Relaxed point defects in NbMg2Li3O6 (Fddd)

Each is one defect in a periodic cell, named by the atoms that it adds and removes. Nearby atoms may have rearranged, and its site needn't be the most stable one. Unless it was free, the lattice is the bulk crystal's, which may come from another functional.

Nb in place of one Li atom (Li23Mg16Nb9O48, charge +3, atomic moments summing to 0.9 μB), loosely relaxed in r2SCAN:
96
Lattice="0 -4.3119 -8.872 5.8805 -8.6238 0 -5.8805 -8.6238 0" pbc="T T T"
Li -0.769 -18.409 -8.326
Li -3.671 -14.008 -8.324
Li 2.244 -13.935 -8.331
Li -0.735 -9.713 -8.329
O 2.243 -16.265 -8.122
O -0.768 -16.079 -8.119
Mg -0.791 -13.975 -8.132
O -0.652 -11.968 -8.076
O 5.222 -11.895 -8.078
O -3.756 -11.753 -8.066
O 2.134 -11.821 -8.086
Mg -3.615 -9.747 -8.128
Mg 2.237 -9.721 -8.13
O 2.259 -7.633 -8.106
O -0.784 -7.46 -8.106
Mg -0.764 -5.372 -8.126
O 0.737 -18.221 -6.655
Nb -2.333 -16.171 -6.657
Nb 0.74 -16.171 -6.657
O -2.198 -14.178 -6.653
O 3.671 -14.178 -6.664
O 0.738 -14.121 -6.661
Nb -5.143 -11.962 -6.651
Li 3.678 -11.857 -6.665
Nb 0.735 -11.759 -6.661
O 0.736 -9.843 -6.663
O -2.209 -9.541 -6.652
O 3.683 -9.541 -6.662
Nb -2.075 -7.548 -6.657
Li 0.736 -7.548 -6.657
O 0.736 -5.254 -6.653
Li -2.204 -11.862 -6.649
Mg -0.79 -18.368 -5.183
O -0.768 -16.264 -5.195
O 2.242 -16.078 -5.192
Mg -3.643 -13.998 -5.185
Mg 2.267 -13.972 -5.186
O 2.125 -11.965 -5.248
O -3.747 -11.898 -5.227
O -0.659 -11.825 -5.236
O 5.229 -11.751 -5.239
Mg -0.764 -9.725 -5.189
O -0.786 -7.636 -5.208
O 2.259 -7.462 -5.208
Li -0.77 -13.936 -4.989
Li -3.64 -9.783 -4.982
Li 2.208 -9.713 -4.991
Li -0.735 -5.385 -4.986
Li -2.202 -11.863 -3.758
Li 3.677 -11.856 -3.758
Li 0.737 -7.549 -3.752
Li 0.736 -16.164 -3.65
O -2.269 -14.099 -3.661
O 0.815 -13.94 -3.667
Mg 0.734 -11.871 -3.656
O -5.216 -9.78 -3.661
O 0.66 -9.797 -3.678
O -2.141 -9.621 -3.663
O 3.734 -9.609 -3.657
O -2.257 -5.485 -3.66
O 0.809 -5.3 -3.673
Mg -2.204 -7.554 -3.611
Mg 3.677 -7.542 -3.61
Mg 0.738 -3.225 -3.641
O -0.727 -16.305 -2.214
Li -0.742 -14.015 -2.222
Nb 2.199 -14.016 -2.222
O -3.68 -12.002 -2.222
O 2.205 -11.998 -2.235
O -0.727 -11.727 -2.229
Li -3.666 -9.709 -2.213
Nb -0.723 -9.708 -2.225
Li 2.215 -9.698 -2.23
Nb 5.16 -9.7 -2.22
O -0.732 -7.695 -2.214
O -3.674 -7.409 -2.207
O 2.2 -7.407 -2.22
Li -0.74 -5.392 -2.221
Nb 2.194 -5.391 -2.223
O -0.733 -3.089 -2.228
Mg 0.736 -16.161 -0.787
O 0.815 -14.093 -0.777
O -2.269 -13.933 -0.783
Mg -2.203 -11.866 -0.834
Li 0.736 -11.862 -0.793
Mg 3.677 -11.854 -0.832
O -2.147 -9.8 -0.787
O 3.741 -9.786 -0.78
O -5.22 -9.611 -0.765
O 0.663 -9.628 -0.783
Mg 0.738 -7.56 -0.802
O 0.809 -5.486 -0.771
O -2.257 -5.297 -0.783
Li -2.205 -7.552 -0.685
Li 3.678 -7.544 -0.684
Li 0.737 -3.233 -0.691

Nb in place of one Mg atom (Li24Mg15Nb9O48, charge +3), loosely relaxed in r2SCAN:
96
Lattice="0 -4.3119 -8.872 5.8805 -8.6238 0 -5.8805 -8.6238 0" pbc="T T T"
Li -3.643 -14.053 -8.258
Li -0.707 -18.231 -8.237
Li 2.161 -14.056 -8.203
Li -0.751 -9.724 -8.218
O 2.27 -16.241 -8.097
O -0.802 -16.09 -8.101
Mg -0.741 -14.01 -8.097
O -0.673 -11.937 -8.099
O 5.198 -11.95 -8.093
O -3.733 -11.779 -8.093
O 2.139 -11.769 -8.101
Mg -3.673 -9.669 -8.098
O 2.269 -7.631 -8.112
O -0.804 -7.473 -8.106
Mg -0.721 -5.434 -8.051
Mg 2.189 -9.7 -8.049
Nb -5.143 -11.854 -6.778
Nb -2.199 -16.165 -6.679
Li 0.736 -16.081 -6.663
O -2.218 -14.151 -6.667
O 3.686 -14.152 -6.653
O 0.733 -13.877 -6.661
Nb 0.725 -11.864 -6.656
Li 3.61 -11.875 -6.651
Li -2.143 -11.84 -6.684
O 0.726 -9.84 -6.654
O -2.222 -9.569 -6.653
O 3.685 -9.564 -6.665
Nb -2.216 -7.553 -6.652
O 0.739 -18.5 -6.63
Li 0.728 -7.635 -6.63
O 0.73 -5.218 -6.621
Mg -0.745 -18.293 -5.253
Mg -3.665 -14.047 -5.25
O -0.803 -16.244 -5.216
O 2.266 -16.089 -5.22
Mg 2.209 -14.008 -5.232
O 2.143 -11.935 -5.223
O -0.679 -11.785 -5.224
Mg -0.745 -9.709 -5.228
O -0.801 -7.627 -5.221
O 2.269 -7.474 -5.22
Li -0.729 -13.99 -5.109
O -3.788 -11.932 -5.135
O 5.249 -11.784 -5.13
Li 2.188 -9.72 -5.098
Li -3.63 -9.617 -5.116
Li -0.786 -5.485 -5.116
Li 0.749 -16.02 -3.872
Li 0.716 -7.683 -3.861
Li 3.578 -11.866 -3.816
Li -2.115 -11.849 -3.815
O -2.317 -14.083 -3.661
O 0.801 -13.93 -3.661
Mg 0.733 -11.858 -3.662
O 0.668 -9.788 -3.664
O -2.148 -9.618 -3.661
O 3.785 -9.632 -3.658
Mg -2.205 -7.548 -3.66
Mg 3.672 -7.544 -3.721
O -2.264 -5.474 -3.66
O -5.198 -9.847 -3.643
O 0.779 -5.254 -3.648
Nb 0.735 -3.244 -3.596
O -0.755 -16.273 -2.227
Nb 2.218 -14.008 -2.232
Li -0.681 -13.895 -2.236
O -3.707 -11.977 -2.244
O 2.228 -11.99 -2.233
O -0.758 -11.729 -2.235
Li 2.147 -9.806 -2.227
Nb -0.743 -9.702 -2.23
Li -3.634 -9.518 -2.184
O -0.719 -7.68 -2.229
O -3.686 -7.413 -2.233
O 2.223 -7.449 -2.22
Li -0.77 -5.591 -2.165
O -0.705 -3.115 -2.237
Nb 5.06 -9.564 -2.139
Nb 2.289 -5.537 -2.145
Mg 0.753 -16.132 -0.824
O 0.808 -14.095 -0.78
O -2.26 -13.917 -0.777
Mg 3.667 -11.892 -0.766
Mg -2.199 -11.823 -0.782
O -2.151 -9.773 -0.791
O 3.733 -9.798 -0.771
O -5.236 -9.6 -0.793
O 0.662 -9.639 -0.791
Mg 0.715 -7.587 -0.761
O 0.823 -5.478 -0.809
O -2.266 -5.323 -0.783
Li 0.741 -11.833 -0.633
Li -2.177 -7.541 -0.645
Li 3.644 -7.566 -0.502
Li 0.725 -3.265 -0.511

Nb in place of one Mg atom (Li24Mg15Nb9O48, charge +2, atomic moments summing to 0.9 μB), loosely relaxed in r2SCAN:
96
Lattice="0 -4.3119 -8.872 5.8805 -8.6238 0 -5.8805 -8.6238 0" pbc="T T T"
Li -0.729 -18.253 -8.259
Li -3.65 -14.047 -8.245
Li 2.178 -14.044 -8.222
Li -0.742 -9.719 -8.236
O 2.27 -16.25 -8.1
O -0.788 -16.09 -8.087
Mg -0.731 -14.007 -8.091
O -0.663 -11.932 -8.103
O 5.195 -11.945 -8.102
O -3.74 -11.78 -8.076
O 2.14 -11.764 -8.1
Mg -3.676 -9.685 -8.092
Mg 2.209 -9.699 -8.075
O 2.279 -7.628 -8.096
O -0.804 -7.476 -8.105
Mg -0.735 -5.428 -8.073
Nb -5.178 -11.857 -6.75
Nb -2.191 -16.174 -6.659
Li 0.739 -16.103 -6.659
O -2.209 -14.153 -6.663
O 3.679 -14.159 -6.662
O 0.736 -13.872 -6.66
Nb 0.731 -11.856 -6.665
Li 3.615 -11.869 -6.66
Li -2.161 -11.845 -6.681
O 0.733 -9.836 -6.659
O -2.22 -9.573 -6.651
O 3.689 -9.565 -6.657
Nb -2.214 -7.558 -6.655
O 0.733 -5.228 -6.652
O 0.743 -18.493 -6.629
Li 0.735 -7.637 -6.634
Mg -3.676 -14.062 -5.267
Mg -0.739 -18.307 -5.231
O -0.806 -16.244 -5.2
O 2.262 -16.093 -5.221
Mg 2.206 -14.011 -5.234
O 2.141 -11.938 -5.223
O -0.672 -11.778 -5.224
O 5.223 -11.785 -5.17
Mg -0.737 -9.706 -5.225
O -0.809 -7.637 -5.225
O 2.271 -7.481 -5.22
Li -0.745 -13.983 -5.093
O -3.791 -11.953 -5.128
Li 2.194 -9.707 -5.089
Li -3.652 -9.638 -5.092
Li -0.772 -5.494 -5.109
Li 0.734 -16.037 -3.857
Li 3.592 -11.863 -3.826
Li -2.111 -11.845 -3.804
Li 0.738 -7.611 -3.817
O -2.323 -14.054 -3.676
O 0.795 -13.931 -3.661
Mg 0.739 -11.856 -3.66
O 0.671 -9.785 -3.661
O -2.139 -9.623 -3.659
O 3.764 -9.629 -3.652
Mg -2.214 -7.559 -3.658
Mg 3.645 -7.521 -3.681
O -2.278 -5.489 -3.662
O 0.721 -5.38 -3.728
O -5.214 -9.838 -3.641
Nb 0.743 -3.32 -3.569
O -0.738 -16.276 -2.233
Nb 2.208 -14.014 -2.23
Li -0.722 -13.918 -2.212
O 2.228 -11.999 -2.233
O -3.641 -11.89 -2.189
O -0.734 -11.724 -2.224
Nb -0.733 -9.7 -2.221
Li 2.175 -9.745 -2.228
Li -3.642 -9.61 -2.184
Nb 5.089 -9.572 -2.178
O -0.729 -7.679 -2.22
O -3.684 -7.418 -2.227
O 2.231 -7.415 -2.205
Li -0.784 -5.608 -2.178
Nb 2.222 -5.412 -2.192
O -0.712 -3.138 -2.237
Mg 0.762 -16.145 -0.81
O 0.807 -14.102 -0.776
O -2.259 -13.929 -0.772
Mg 3.67 -11.893 -0.775
Mg -2.174 -11.844 -0.766
O -2.128 -9.772 -0.774
O 3.75 -9.819 -0.79
O -5.233 -9.605 -0.787
O 0.676 -9.629 -0.786
Mg 0.75 -7.564 -0.787
O 0.797 -5.449 -0.805
O -2.272 -5.328 -0.783
Li 0.749 -11.834 -0.634
Li -2.179 -7.552 -0.64
Li 3.624 -7.463 -0.595
Li 0.741 -3.243 -0.504

Mg in place of one Li atom (Li53Mg37Nb18O108, charge +1), relaxed in r2SCAN:
216
Lattice="8.8208 0 -8.872 -8.8208 0 -8.872 8.8208 12.9357 0" pbc="T T T"
Mg 2.204 3.231 -16.965
Mg 5.146 7.556 -16.96
Mg 8.085 11.855 -16.962
Nb 0.736 1.074 -15.539
O 0.732 3.094 -15.534
O 3.669 3.379 -15.522
Nb 3.688 5.39 -15.54
O 3.673 7.4 -15.524
O 6.613 7.684 -15.529
Nb 6.618 9.704 -15.529
O 6.617 11.72 -15.529
O 9.558 11.998 -15.53
O 2.142 1.006 -14.091
O -0.661 1.165 -14.084
Mg -0.75 3.212 -14.109
Mg 5.149 3.233 -14.095
O 5.07 5.31 -14.087
O 2.245 5.475 -14.064
Mg 8.085 7.548 -14.097
Mg 2.219 7.566 -14.109
O 8.018 9.618 -14.089
O 5.212 9.785 -14.09
Mg 5.145 11.857 -14.101
Mg 11.027 11.862 -14.098
Li 2.241 3.18 -13.968
Li 5.155 7.553 -13.947
Li 8.088 11.857 -13.944
Li -2.213 1.062 -12.691
Li 3.683 1.069 -12.676
Mg 0.735 5.39 -12.673
Li 6.623 5.39 -12.673
Li 3.683 9.717 -12.691
Li 9.554 9.703 -12.68
Mg 0.752 1.09 -12.539
O 0.671 3.221 -12.548
O 6.55 3.151 -12.532
O -2.14 3.313 -12.526
O 3.746 3.318 -12.532
Mg 3.706 5.394 -12.519
O 3.609 7.465 -12.526
O 9.488 7.462 -12.533
O 0.799 7.558 -12.549
O 6.682 7.628 -12.532
Mg 6.615 9.701 -12.526
O 6.548 11.774 -12.534
O 12.428 11.778 -12.534
O 3.743 11.941 -12.534
O 9.624 11.951 -12.535
O -3.669 0.941 -11.093
O 2.201 0.953 -11.095
O -0.728 1.225 -11.105
O 5.146 1.216 -11.092
Li -3.698 3.233 -11.095
Nb -0.769 3.199 -11.069
Li 2.218 3.186 -11.084
Nb 5.152 3.226 -11.094
Li 8.087 3.233 -11.094
O -0.694 5.259 -11.149
O 5.141 5.251 -11.082
O 2.164 5.521 -11.148
O 8.087 5.528 -11.093
Li 5.167 7.547 -11.095
Nb 8.09 7.547 -11.094
Li 11.024 7.546 -11.094
Li -0.749 7.591 -11.083
Nb 2.238 7.581 -11.07
O 2.198 9.554 -11.105
O 8.084 9.564 -11.094
O 5.14 9.838 -11.093
O 11.024 9.846 -11.095
Li 8.088 11.843 -11.098
Li 2.203 11.872 -11.098
Nb 5.145 11.858 -11.097
Nb 11.025 11.861 -11.096
Li 13.966 11.857 -11.093
Mg 3.676 1.077 -9.659
O 9.621 3.148 -9.655
O -2.145 3.166 -9.654
O 3.74 3.153 -9.653
O -5.214 3.319 -9.652
O 0.652 3.317 -9.66
Mg 0.735 5.39 -9.652
Mg 6.621 5.389 -9.668
O 0.817 7.462 -9.661
O 6.684 7.459 -9.651
O -2.269 7.626 -9.652
O 3.615 7.613 -9.654
O 9.49 7.63 -9.654
Mg 9.556 9.704 -9.666
O 3.742 11.774 -9.656
O 9.621 11.779 -9.655
O 15.506 11.769 -9.655
O 0.67 11.936 -9.655
O 6.549 11.94 -9.656
O 12.426 11.946 -9.656
Mg -2.219 1.062 -9.648
O 6.548 3.319 -9.649
O 12.564 7.459 -9.649
Mg 3.689 9.718 -9.649
Li -5.148 1.077 -9.511
Li 0.742 1.068 -9.498
Li 6.615 1.07 -9.508
Li -2.207 5.418 -9.505
Li 3.676 5.362 -9.506
Li 9.556 5.389 -9.521
Li 0.727 9.713 -9.498
Li 6.618 9.703 -9.511
Li 12.496 9.709 -9.508
Li -3.686 3.225 -8.233
Li 2.206 3.229 -8.235
Li 8.087 3.226 -8.248
Li -0.736 7.55 -8.235
Li 5.156 7.554 -8.233
Li 11.024 7.551 -8.247
Li 2.206 11.857 -8.244
Li 8.085 11.857 -8.244
Li 13.966 11.857 -8.243
O -3.611 0.996 -8.097
O 2.271 0.997 -8.097
O 8.151 0.994 -8.098
O -6.682 1.161 -8.099
O -0.809 1.168 -8.105
O 5.078 1.16 -8.096
Mg -0.734 3.237 -8.072
Mg 5.145 3.223 -8.088
O -0.668 5.307 -8.104
O 5.22 5.307 -8.087
O 11.091 5.306 -8.089
O -3.75 5.471 -8.087
O 2.138 5.473 -8.104
O 8.021 5.471 -8.089
Mg 2.204 7.543 -8.073
Mg 8.089 7.547 -8.091
O 2.279 9.611 -8.106
O 8.153 9.619 -8.099
O 14.033 9.62 -8.096
O -0.8 9.783 -8.096
O 5.08 9.783 -8.097
O 10.961 9.786 -8.098
Mg 5.145 11.858 -8.088
Mg 11.026 11.86 -8.091
Li -5.143 1.069 -6.66
Nb -2.206 1.076 -6.651
Li 0.735 1.076 -6.657
Nb 3.674 1.075 -6.657
Li 6.613 1.064 -6.659
O -2.209 3.097 -6.658
O 3.678 3.095 -6.657
O 0.737 3.374 -6.658
O 6.617 3.378 -6.652
Li -2.2 5.393 -6.654
Nb 0.735 5.39 -6.652
Li 3.67 5.386 -6.654
Nb 6.603 5.388 -6.668
Li 9.555 5.377 -6.717
O 0.733 7.406 -6.658
O 6.622 7.399 -6.65
O 3.679 7.683 -6.658
O 9.558 7.688 -6.661
Li 0.735 9.703 -6.657
Nb 3.675 9.704 -6.651
Li 6.614 9.711 -6.66
Nb 9.556 9.706 -6.668
Li 12.499 9.715 -6.659
O 3.674 11.718 -6.659
O 9.555 11.719 -6.658
O 6.616 11.997 -6.659
O 12.495 11.995 -6.657
O -0.802 0.993 -5.219
O 5.079 0.994 -5.218
O -3.608 1.162 -5.217
O 2.273 1.162 -5.218
Mg 2.206 3.232 -5.226
O 2.139 5.307 -5.22
O 8.045 5.301 -5.192
O -0.669 5.472 -5.22
O 5.221 5.469 -5.215
Mg 5.142 7.546 -5.223
O 5.077 9.617 -5.217
O 10.953 9.615 -5.212
O 2.271 9.786 -5.219
O 8.149 9.774 -5.219
Mg 8.085 11.853 -5.226
Li -0.734 3.231 -5.071
Li 5.135 3.226 -5.075
Li 2.204 7.548 -5.071
Li 8.053 7.602 -5.102
Li 5.145 11.857 -5.072
Li 11.024 11.858 -5.072
Li 0.737 1.076 -3.808
Li 3.668 5.389 -3.8
Li 6.608 9.709 -3.804
Mg -2.203 1.074 -3.651
Mg 3.676 1.079 -3.654
O 3.609 3.151 -3.66
O 0.802 3.317 -3.662
Mg 0.735 5.389 -3.651
O 6.545 7.461 -3.659
O 3.741 7.628 -3.66
Mg 3.673 9.705 -3.651
Mg 9.539 9.689 -3.668
O 9.488 11.764 -3.662
O 6.683 11.937 -3.662
Mg 6.584 5.385 -3.648
O -0.733 0.932 -2.223
O 2.207 1.214 -2.222
Nb 2.2 3.231 -2.223
O 2.204 5.25 -2.221
O 5.149 5.529 -2.21
Nb 5.14 7.554 -2.221
O 5.145 9.563 -2.219
O 8.09 9.825 -2.222
Nb 8.086 11.853 -2.224
Mg 0.735 1.074 -0.795
Mg 3.67 5.39 -0.797
Mg 6.616 9.702 -0.787

Li in place of one Mg atom (Li55Mg35Nb18O108, charge -1), relaxed in r2SCAN:
216
Lattice="8.8208 0 -8.872 -8.8208 0 -8.872 8.8208 12.9357 0" pbc="T T T"
Mg 2.201 3.218 -16.955
Mg 5.145 7.545 -16.964
Mg 8.091 11.872 -16.955
Nb 0.737 1.077 -15.467
O 0.737 3.101 -15.524
O 3.682 3.373 -15.535
Nb 3.672 5.383 -15.531
O 3.676 7.405 -15.532
O 6.615 7.684 -15.532
Nb 6.62 9.706 -15.531
O 6.61 11.717 -15.535
O 9.556 11.988 -15.524
O 2.18 0.99 -14.136
O -0.707 1.162 -14.135
Mg -0.731 3.225 -14.097
Mg 5.143 3.229 -14.099
O 5.078 5.303 -14.089
O 2.274 5.478 -14.091
Mg 2.206 7.546 -14.101
Mg 8.086 7.544 -14.101
O 8.017 9.611 -14.092
O 5.214 9.787 -14.09
Mg 5.148 11.86 -14.099
Mg 11.023 11.864 -14.096
Li 2.184 3.194 -13.92
Li 5.145 7.545 -13.948
Li 8.105 11.9 -13.924
Li -2.164 1.074 -12.69
Li 3.636 1.075 -12.694
Li 0.726 5.374 -12.665
Li 6.615 5.386 -12.677
Li 3.677 9.703 -12.677
Li 9.566 9.717 -12.665
Li 0.731 1.076 -12.524
O 6.55 3.148 -12.534
O 0.672 3.201 -12.545
O -2.136 3.305 -12.542
O 3.744 3.309 -12.534
Mg 3.671 5.382 -12.524
O 3.609 7.462 -12.535
O 9.488 7.46 -12.534
O 0.803 7.63 -12.534
O 6.682 7.628 -12.535
Mg 6.62 9.708 -12.525
O 6.547 11.781 -12.534
O 12.426 11.786 -12.541
O 3.742 11.942 -12.534
O 9.619 11.888 -12.546
O -3.687 0.94 -11.089
O 2.23 0.95 -11.073
O -0.761 1.204 -11.074
O 5.158 1.214 -11.089
Li 2.198 3.127 -11.118
Li -3.655 3.234 -11.09
Nb -0.693 3.171 -11.133
Nb 5.143 3.225 -11.091
Li 8.087 3.231 -11.093
O -0.74 5.239 -11.088
O 5.146 5.246 -11.095
O 2.211 5.536 -11.091
O 8.085 5.527 -11.095
Li -0.737 7.523 -11.093
Nb 2.204 7.544 -11.094
Li 5.146 7.545 -11.096
Nb 8.087 7.546 -11.094
Li 11.028 7.567 -11.094
O 2.206 9.563 -11.095
O 8.08 9.554 -11.092
O 5.146 9.844 -11.095
O 11.031 9.85 -11.088
Li 2.204 11.859 -11.093
Nb 5.148 11.864 -11.091
Nb 10.982 11.92 -11.131
Li 13.946 11.856 -11.09
Li 8.092 11.955 -11.118
Mg -2.223 1.1 -9.655
Mg 3.694 1.054 -9.655
O 3.748 3.14 -9.652
O -2.138 3.158 -9.656
O 9.621 3.157 -9.657
O -5.215 3.317 -9.655
O 0.677 3.297 -9.658
O 6.55 3.317 -9.653
Mg 0.726 5.372 -9.68
Mg 6.616 5.387 -9.662
O 0.802 7.46 -9.655
O 6.682 7.458 -9.654
O 12.564 7.461 -9.657
O -2.273 7.629 -9.656
O 3.609 7.632 -9.654
O 9.489 7.63 -9.655
Mg 3.675 9.703 -9.662
Mg 9.566 9.717 -9.681
O 3.741 11.773 -9.653
O 9.614 11.789 -9.658
O 15.507 11.773 -9.655
O 0.67 11.933 -9.657
O 6.543 11.949 -9.651
O 12.428 11.932 -9.655
Li -5.161 1.077 -9.499
Li 0.737 1.086 -9.535
Li 6.632 1.079 -9.499
Li -2.194 5.355 -9.533
Li 3.673 5.382 -9.514
Li 9.555 5.385 -9.51
Li 0.736 9.705 -9.51
Li 6.619 9.708 -9.514
Li 12.485 9.736 -9.533
Li -3.665 3.241 -8.255
Li 2.204 3.222 -8.251
Li 13.957 11.848 -8.255
Li 8.09 11.868 -8.252
Li 8.091 3.21 -8.233
Li -0.737 7.539 -8.246
Li 5.146 7.545 -8.241
Li 11.029 7.55 -8.245
Li 2.2 11.879 -8.233
O -3.611 0.994 -8.094
O 2.275 0.996 -8.094
O 8.161 0.992 -8.105
O -6.69 1.162 -8.105
O -0.804 1.16 -8.094
O 5.082 1.16 -8.094
Mg -0.743 3.232 -8.111
Mg 5.146 3.233 -8.088
O -0.667 5.303 -8.1
O 5.211 5.306 -8.099
O 11.092 5.302 -8.099
O -3.744 5.475 -8.1
O 2.137 5.469 -8.102
O 8.018 5.475 -8.097
Mg 2.205 7.543 -8.091
Mg 8.086 7.547 -8.09
O 2.273 9.615 -8.097
O 8.155 9.621 -8.102
O 14.035 9.615 -8.1
O -0.8 9.787 -8.098
O 5.08 9.784 -8.099
O 10.959 9.786 -8.099
Mg 5.146 11.856 -8.088
Mg 11.034 11.858 -8.111
Li -5.154 1.078 -6.678
Nb -2.204 1.08 -6.657
Li 0.736 1.077 -6.663
Nb 3.675 1.075 -6.657
Li 6.626 1.076 -6.678
O -2.203 3.095 -6.657
O 3.676 3.094 -6.658
O 0.733 3.37 -6.661
O 6.614 3.375 -6.659
Li -2.207 5.388 -6.662
Nb 0.734 5.384 -6.665
Li 3.677 5.387 -6.659
Nb 6.618 5.387 -6.655
Li 9.556 5.377 -6.655
O 0.736 7.401 -6.661
O 6.615 7.409 -6.659
O 3.677 7.681 -6.659
O 9.556 7.688 -6.66
Li 0.735 9.714 -6.655
Nb 3.674 9.702 -6.655
Li 6.615 9.702 -6.66
Nb 9.558 9.706 -6.665
Li 12.499 9.702 -6.662
O 3.678 11.714 -6.659
O 9.559 11.72 -6.661
O 6.616 11.997 -6.658
O 12.495 11.995 -6.657
O -0.801 0.993 -5.216
O 5.075 0.993 -5.217
O -3.604 1.161 -5.217
O 2.272 1.162 -5.216
Mg 2.206 3.233 -5.227
O 2.139 5.305 -5.22
O 8.018 5.308 -5.222
O -0.667 5.471 -5.22
O 5.215 5.473 -5.217
Mg 5.146 7.545 -5.225
O 5.077 9.617 -5.217
O 10.959 9.618 -5.219
O 2.274 9.782 -5.222
O 8.153 9.786 -5.221
Mg 8.086 11.856 -5.227
Li -0.735 3.232 -5.075
Li 5.152 3.227 -5.069
Li 2.205 7.547 -5.074
Li 8.086 7.543 -5.074
Li 5.139 11.863 -5.069
Li 11.026 11.857 -5.075
Li 0.735 1.077 -3.803
Li 3.677 5.387 -3.805
Li 6.615 9.703 -3.806
Mg -2.206 1.074 -3.653
Mg 3.676 1.08 -3.653
O 3.607 3.15 -3.662
O 0.803 3.316 -3.665
Mg 0.736 5.387 -3.654
O 6.549 7.457 -3.663
O 3.742 7.633 -3.663
Mg 9.555 9.702 -3.654
O 9.488 11.773 -3.665
O 6.684 11.94 -3.663
Mg 6.628 5.376 -3.638
Mg 3.663 9.715 -3.637
O -0.731 0.938 -2.223
O 2.201 1.216 -2.223
Nb 2.205 3.23 -2.219
O 2.205 5.249 -2.224
O 5.14 5.528 -2.228
Nb 5.145 7.545 -2.223
O 5.152 9.562 -2.228
O 8.086 9.841 -2.223
Nb 8.086 11.86 -2.219
Mg 0.735 1.077 -0.764
Mg 3.675 5.388 -0.793
Mg 6.616 9.701 -0.793
